Relaxed surfaces of RbBi4Mo12W30 (P4/mmm)

Miller indices refer to the conventional cell with roughly a = 4.5 Å, c = 41.5 Å. A slab's termination, or an adsorbate's site, needn't be the most stable one. Unless it was free, the lattice is the bulk crystal's, which may come from another functional.

A (201) slab (20 Bi, 60 Mo, 5 Rb and 150 W atoms), relaxed in r2SCAN with the first 88 atoms held:
235
Lattice="4.4965 0 0 0 83.2586 0 0 0 27.1249" pbc="T T F"
W 0 26.806 11.489
W 2.248 68.435 11.489
W 2.248 28.398 11.575
W 0 70.028 11.575
Mo 0 29.954 11.659
W 2.248 31.546 11.745
Mo 2.248 71.582 11.659
W 0 73.175 11.745
W 0 33.091 11.829
W 2.248 74.719 11.828
W 2.248 34.698 11.915
W 0 76.328 11.915
Mo 0 36.177 11.995
Mo 2.248 77.795 11.995
Bi 2.248 38.134 12.101
Bi 0 79.763 12.101
Rb 0 41.265 12.271
Bi 0 2.767 12.44
Bi 2.248 44.396 12.44
Mo 2.248 4.735 12.546
Mo 0 46.353 12.546
W 0 6.202 12.626
W 2.248 47.832 12.626
W 2.248 7.811 12.713
W 0 49.439 12.713
W 0 9.355 12.796
W 2.248 50.984 12.796
Mo 2.248 10.948 12.882
Mo 0 52.577 12.882
W 0 12.502 12.967
W 2.248 54.132 12.967
W 2.248 14.095 13.053
W 0 15.667 13.138
W 0 55.724 13.053
W 2.248 57.296 13.138
Mo 2.248 17.242 13.223
Mo 0 58.872 13.223
W 0 18.809 13.308
W 2.248 60.439 13.308
W 2.248 20.39 13.393
W 0 62.019 13.393
W 0 21.97 13.479
W 2.248 63.599 13.479
Mo 2.248 23.537 13.563
W 0 25.113 13.649
Mo 0 65.166 13.563
W 2.248 66.742 13.649
W 2.248 26.684 13.734
W 0 68.314 13.734
W 0 28.277 13.82
W 2.248 69.906 13.82
Mo 2.248 29.831 13.904
Mo 0 71.461 13.904
W 0 31.425 13.99
W 2.248 73.054 13.99
W 2.248 32.969 14.073
W 0 74.599 14.074
W 0 34.577 14.16
Mo 2.248 36.044 14.24
W 2.248 76.206 14.16
Mo 0 77.685 14.24
Bi 0 38.013 14.346
Bi 2.248 79.642 14.346
Rb 0 82.773 14.516
Bi 2.248 2.645 14.685
Bi 0 44.274 14.685
Mo 0 4.602 14.791
Mo 2.248 46.243 14.791
W 2.248 6.081 14.871
W 0 47.71 14.871
W 0 7.688 14.958
W 2.248 9.233 15.041
W 2.248 49.319 14.958
W 0 50.863 15.041
Mo 0 10.826 15.127
Mo 2.248 52.456 15.127
W 2.248 12.381 15.211
W 0 54.01 15.211
W 0 13.973 15.298
W 2.248 55.603 15.298
W 2.248 15.545 15.383
W 0 57.174 15.383
Mo 0 17.121 15.468
Mo 2.248 58.75 15.468
W 2.248 18.688 15.553
W 0 20.268 15.638
W 0 60.317 15.553
W 2.248 61.898 15.638
Bi 0 4.029 7.007
Mo 2.248 5.305 8.053
Mo 0 46.993 8.077
W 0 6.687 8.196
W 2.248 8.176 8.343
W 2.248 48.324 8.256
W 0 49.832 8.34
W 0 9.685 8.427
W 2.248 51.331 8.404
Mo 2.248 11.274 8.46
Mo 0 52.907 8.453
W 0 12.809 8.593
W 2.248 54.433 8.593
W 2.248 14.365 8.675
W 0 55.991 8.675
W 0 15.915 8.763
Mo 2.248 17.5 8.812
W 2.248 57.542 8.767
Mo 0 59.133 8.814
W 0 19.076 8.937
W 2.248 60.708 8.939
W 2.248 20.637 9.023
Bi 0 37.526 9.002
W 0 62.269 9.022
W 0 22.2 9.108
W 2.248 63.831 9.106
Bi 2.248 79.226 9.062
Mo 2.248 23.783 9.154
Mo 0 65.414 9.152
W 0 25.371 9.274
W 2.248 26.927 9.349
W 2.248 67 9.273
W 0 68.556 9.349
W 0 28.496 9.441
W 2.248 70.128 9.442
Mo 2.248 30.048 9.472
Mo 0 71.679 9.473
Rb 0 82.627 9.473
W 0 31.645 9.599
W 2.248 73.283 9.599
W 2.248 33.174 9.681
W 0 34.691 9.728
W 0 74.809 9.683
W 2.248 76.333 9.719
Mo 2.248 36.113 9.821
Bi 0 44.683 9.797
Mo 0 77.749 9.83
Bi 2.248 3.005 9.856
Mo 0 4.926 10.193
Mo 2.248 46.572 10.246
W 2.248 6.389 10.386
W 0 48.01 10.369
W 0 8.003 10.501
W 2.248 49.631 10.487
W 2.248 9.539 10.588
Mo 0 11.115 10.645
W 0 51.173 10.58
Mo 2.248 52.748 10.641
W 2.248 12.666 10.732
W 0 54.298 10.734
W 0 14.243 10.827
W 2.248 55.874 10.826
W 2.248 15.814 10.899
W 0 57.444 10.899
Mo 0 17.378 10.98
Mo 2.248 59.008 10.982
W 2.248 18.943 11.065
W 0 60.573 11.066
W 0 20.518 11.167
W 2.248 22.097 11.236
W 2.248 62.148 11.167
W 0 63.727 11.235
Mo 0 23.663 11.321
Mo 2.248 65.293 11.32
W 2.248 25.233 11.406
W 0 66.864 11.405
W 2.248 21.839 15.725
W 0 63.468 15.726
Mo 0 23.404 15.807
Mo 2.248 65.032 15.806
W 2.248 24.969 15.886
W 0 66.596 15.885
W 0 26.537 15.961
W 2.248 68.164 15.96
W 2.248 28.115 16.053
Mo 0 29.663 16.142
W 0 69.742 16.053
Mo 2.248 71.29 16.144
W 2.248 31.239 16.202
W 0 72.866 16.203
W 0 32.776 16.286
W 2.248 74.407 16.288
W 2.248 34.389 16.404
W 0 76.01 16.404
Mo 0 35.855 16.593
Mo 2.248 77.466 16.645
Mo 2.248 4.592 16.928
Bi 2.248 37.78 16.929
Bi 0 79.376 16.859
Mo 0 46.285 16.954
W 2.248 7.689 17.139
W 2.248 47.7 17.063
W 0 49.225 17.103
W 0 6.081 17.173
W 0 9.162 17.184
W 2.248 50.754 17.185
Mo 2.248 10.739 17.308
Rb 0 41.436 17.324
Mo 0 52.356 17.308
W 2.248 53.914 17.347
W 0 12.303 17.353
W 2.248 13.868 17.435
W 0 55.486 17.438
W 0 15.417 17.517
W 2.248 57.043 17.515
Bi 0 3.071 17.565
Mo 2.248 17.001 17.636
Mo 0 58.626 17.635
W 0 18.583 17.687
Bi 2.248 44.809 17.726
W 2.248 60.208 17.687
W 2.248 20.146 17.774
W 0 61.771 17.772
W 0 21.705 17.859
W 2.248 63.333 17.859
Mo 2.248 23.282 17.976
W 0 24.866 18.021
Mo 0 64.909 17.976
W 2.248 66.495 18.021
W 2.248 26.415 18.112
W 0 68.041 18.113
W 0 27.973 18.19
W 2.248 69.598 18.193
Mo 2.248 29.507 18.328
Mo 0 71.127 18.334
W 0 31.097 18.363
W 2.248 32.604 18.443
W 2.248 72.715 18.362
W 0 74.212 18.444
W 0 34.092 18.594
W 2.248 75.702 18.614
Mo 2.248 35.476 18.728
Mo 0 77.087 18.715
Bi 2.248 6.07 19.383
Bi 0 36.761 19.767
Bi 2.248 78.386 19.783
Rb 0 81.298 19.894

A (101) slab (12 Bi, 36 Mo, 3 Rb and 90 W atoms), relaxed in r2SCAN with the first 50 atoms held:
141
Lattice="4.4965 0 0 0 41.811 0 0 0 29.1443" pbc="T T F"
W 2.248 21.754 12.253
Bi 0 2.392 12.42
Mo 0 23.314 12.422
Mo 2.248 4.352 12.632
W 2.248 24.883 12.592
W 0 5.813 12.79
W 0 26.448 12.761
W 2.248 28.033 12.933
W 2.248 7.414 12.964
W 0 8.951 13.13
Mo 0 29.582 13.1
Mo 2.248 10.538 13.302
W 2.248 31.167 13.272
W 0 32.706 13.438
W 0 12.085 13.469
W 2.248 13.671 13.641
W 2.248 34.306 13.611
W 0 15.236 13.81
Mo 0 35.778 13.771
Mo 2.248 16.805 13.979
Bi 2.248 37.727 13.981
W 0 18.365 14.148
W 2.248 19.938 14.318
Rb 0 40.844 14.318
W 0 21.512 14.489
Bi 2.248 2.15 14.656
Mo 2.248 23.072 14.657
W 0 24.641 14.827
Mo 0 4.098 14.866
W 2.248 5.571 15.026
W 2.248 26.206 14.996
W 0 7.171 15.199
W 0 27.791 15.168
Mo 2.248 29.339 15.335
W 2.248 8.71 15.365
Mo 0 10.295 15.537
W 0 30.925 15.507
W 2.248 11.843 15.704
W 2.248 32.463 15.673
W 0 34.064 15.846
W 0 13.429 15.876
W 2.248 14.994 16.045
Mo 2.248 35.525 16.004
Mo 0 16.563 16.215
Bi 0 37.485 16.216
W 2.248 18.123 16.383
W 0 19.697 16.554
W 2.248 21.27 16.724
Bi 0 1.908 16.891
Mo 0 22.83 16.893
Bi 0 3.937 7.082
Mo 0 23.931 8.147
Mo 2.248 5.181 8.179
W 2.248 25.391 8.298
W 0 6.554 8.395
W 0 26.963 8.416
Bi 2.248 37.457 8.517
W 2.248 8.031 8.617
W 2.248 28.463 8.565
Mo 0 30.006 8.673
W 0 9.534 8.778
Mo 2.248 11.113 8.901
W 2.248 31.55 8.895
W 0 12.629 9.115
W 0 33.055 9.062
W 2.248 34.552 9.148
Rb 0 41.055 9.189
W 2.248 14.17 9.275
Mo 0 35.936 9.268
W 0 15.711 9.46
Mo 2.248 17.281 9.588
W 0 18.863 9.806
Bi 2.248 2.775 9.852
W 2.248 20.413 9.957
W 0 21.985 10.052
Mo 2.248 23.506 10.162
Mo 0 4.656 10.291
W 0 25.105 10.356
W 2.248 26.666 10.539
W 2.248 6.12 10.56
W 0 28.247 10.706
W 0 7.718 10.765
W 2.248 9.254 10.925
Mo 2.248 29.793 10.86
Mo 0 10.819 11.074
W 0 31.357 11.054
W 2.248 12.367 11.243
W 2.248 32.892 11.222
W 0 13.932 11.42
W 0 34.491 11.368
Mo 2.248 35.973 11.397
Bi 0 37.91 11.432
W 2.248 15.499 11.584
Mo 0 17.057 11.75
W 2.248 18.619 11.918
W 0 20.181 12.099
W 2.248 24.391 17.05
Mo 2.248 3.868 17.217
W 0 25.945 17.215
W 0 5.385 17.254
W 2.248 6.964 17.415
W 2.248 27.514 17.39
W 0 8.512 17.589
Mo 0 29.059 17.564
W 2.248 30.627 17.713
Mo 2.248 10.065 17.773
W 0 11.629 17.932
W 0 32.16 17.878
W 2.248 13.186 18.094
W 2.248 33.76 18.08
W 0 14.763 18.272
Mo 0 35.216 18.347
Mo 2.248 16.306 18.441
W 0 17.89 18.612
W 2.248 19.447 18.768
Bi 2.248 37.102 18.786
W 0 21.063 19.017
Mo 2.248 22.576 19.1
W 0 24.164 19.189
Mo 0 3.858 19.255
W 2.248 25.708 19.34
W 2.248 5.257 19.464
W 0 27.269 19.518
Rb 0 40.901 19.471
W 0 6.783 19.563
W 2.248 8.285 19.736
Mo 2.248 28.783 19.73
Mo 0 9.884 19.949
W 0 30.358 19.867
Bi 2.248 2.333 20.004
W 2.248 31.855 20.03
W 2.248 11.407 20.058
W 0 12.972 20.24
W 0 33.326 20.251
W 2.248 14.492 20.395
Mo 2.248 34.695 20.464
Mo 0 16.08 20.614
W 2.248 17.59 20.718
W 0 19.153 20.861
W 2.248 20.606 20.972
Bi 0 35.947 21.549

A (114) slab (16 Bi, 48 Mo, 4 Rb and 120 W atoms), relaxed in r2SCAN with the first 70 atoms held:
188
Lattice="6.359 0 0 0 43.4706 0 0 0 28.1207" pbc="T T F"
Bi 1.59 1.603 11.937
Bi 4.769 1.603 11.937
W 0 6.899 11.895
W 3.18 6.897 11.895
W 1.59 34.857 12.136
W 4.769 34.857 12.136
Mo 0 29.847 12.266
Mo 3.18 29.848 12.266
W 1.59 24.863 12.404
W 4.769 24.863 12.404
W 0 19.875 12.54
W 3.18 19.875 12.54
Rb 0 41.61 12.54
W 1.59 14.887 12.677
W 4.769 14.887 12.677
Mo 0 9.903 12.814
Mo 3.18 9.902 12.814
W 1.59 4.893 12.944
W 4.769 4.893 12.944
Bi 1.59 38.147 13.143
Bi 4.769 38.147 13.143
W 0 32.851 13.185
W 3.18 32.853 13.186
W 1.59 27.893 13.331
W 4.769 27.893 13.331
Mo 0 22.889 13.462
Mo 3.18 22.889 13.462
W 1.59 17.896 13.597
W 4.769 17.896 13.597
W 0 12.917 13.736
W 3.18 12.916 13.736
W 1.59 7.912 13.868
W 4.769 7.912 13.868
Mo 0 3.012 14.031
Mo 3.18 3.023 14.034
Mo 0 35.796 14.086
Mo 3.18 35.808 14.09
W 1.59 30.907 14.253
W 4.769 30.907 14.253
W 0 25.903 14.385
W 3.18 25.903 14.384
W 1.59 20.923 14.523
W 4.769 20.923 14.523
Mo 0 15.931 14.658
Mo 3.18 15.93 14.658
W 1.59 10.926 14.79
W 4.769 10.926 14.79
W 0 5.967 14.935
W 3.18 5.968 14.935
Bi 1.59 0.673 14.978
Bi 4.769 0.673 14.978
W 1.59 33.926 15.177
W 4.769 33.926 15.177
Mo 0 28.917 15.307
Mo 3.18 28.916 15.306
W 1.59 23.933 15.444
W 4.769 23.933 15.444
W 0 18.945 15.581
W 3.18 18.945 15.581
Rb 3.18 40.68 15.581
W 1.59 13.956 15.717
W 4.769 13.956 15.717
Mo 0 8.972 15.854
Mo 3.18 8.973 15.855
W 1.59 3.963 15.984
W 4.769 3.963 15.984
W 0 31.922 16.226
W 3.18 31.921 16.226
Bi 1.59 37.217 16.183
Bi 4.769 37.217 16.183
Mo 0 5.578 7.994
Mo 3.18 5.564 7.998
W 1.591 32.664 8.397
W 4.769 32.664 8.397
Bi 1.584 3.073 8.527
Bi 4.775 3.073 8.527
W 0 27.68 8.53
W 3.18 27.68 8.53
W 1.59 22.697 8.68
W 4.769 22.697 8.68
Mo 0 17.698 8.772
Mo 3.18 17.698 8.772
W 0 7.889 8.938
W 3.18 7.878 8.938
Rb 3.18 42.956 8.943
W 1.59 12.737 8.954
W 4.769 12.737 8.954
Mo 0 30.783 9.23
Mo 3.18 30.782 9.229
W 1.591 35.647 9.223
W 4.768 35.647 9.223
Bi 1.59 38.556 9.214
Bi 4.769 38.556 9.214
W 1.59 25.829 9.389
W 4.769 25.829 9.389
W 0 20.841 9.529
W 3.18 20.841 9.529
W 1.59 15.883 9.66
W 4.769 15.883 9.66
Mo 0 10.899 9.779
Mo 3.18 10.899 9.778
W 1.589 5.896 9.952
W 4.77 5.896 9.952
W 0 33.739 10.164
W 3.18 33.738 10.164
W 1.59 28.81 10.283
W 4.769 28.81 10.283
Mo 0 23.827 10.416
Mo 3.18 23.827 10.416
W 1.59 18.831 10.549
W 4.769 18.831 10.549
W 0 13.863 10.702
W 3.18 13.863 10.702
W 1.59 8.879 10.842
W 4.769 8.879 10.842
Mo 0 3.937 10.946
Mo 3.18 3.926 10.944
Mo 0 36.712 10.924
Mo 3.18 36.706 10.918
W 1.59 31.803 11.237
W 4.769 31.803 11.237
W 0 26.827 11.373
W 3.18 26.828 11.373
W 1.59 21.843 11.509
W 4.769 21.843 11.509
Mo 0 16.861 11.64
Mo 3.18 16.861 11.64
W 1.59 11.867 11.773
W 4.769 11.867 11.773
W 1.59 26.953 16.347
W 4.769 26.953 16.347
Mo 0 21.959 16.48
Mo 3.18 21.959 16.48
W 1.59 16.977 16.612
W 4.769 16.977 16.612
W 0 11.992 16.747
W 3.18 11.992 16.747
W 1.59 7.017 16.884
W 4.769 7.017 16.884
Mo 0 2.114 17.203
Mo 3.18 2.108 17.197
Mo 0 34.893 17.177
Mo 3.18 34.882 17.174
W 1.589 29.94 17.278
W 4.77 29.94 17.278
W 0 24.957 17.419
W 3.18 24.957 17.419
W 1.59 19.988 17.571
W 4.769 19.988 17.571
Mo 0 14.992 17.704
Mo 3.18 14.992 17.704
W 1.59 10.009 17.838
W 4.769 10.009 17.838
W 0 5.082 17.957
W 3.18 5.08 17.957
W 1.59 32.924 18.169
W 4.769 32.924 18.169
Mo 0 27.921 18.343
Mo 3.18 27.921 18.342
W 1.59 22.937 18.461
W 4.769 22.937 18.461
W 0 17.978 18.592
W 3.18 17.978 18.592
W 1.59 12.99 18.732
W 4.769 12.99 18.732
Bi 1.589 0.264 18.907
Bi 4.77 0.264 18.907
W 1.588 3.173 18.898
W 4.771 3.173 18.898
Mo 0 8.037 18.891
Mo 3.18 8.037 18.891
W 1.589 26.083 19.167
W 4.77 26.083 19.167
W 0 30.942 19.182
W 3.18 30.93 19.183
Rb 0 39.335 19.178
Mo 0 21.122 19.349
Mo 3.18 21.122 19.349
W 1.59 16.123 19.441
W 4.769 16.123 19.441
W 0 11.14 19.59
W 3.18 11.14 19.59
Bi 1.595 35.746 19.593
Bi 4.764 35.746 19.593
W 1.589 6.155 19.724
W 4.77 6.155 19.724
Mo 3.18 33.241 20.126
Mo 0 33.256 20.123
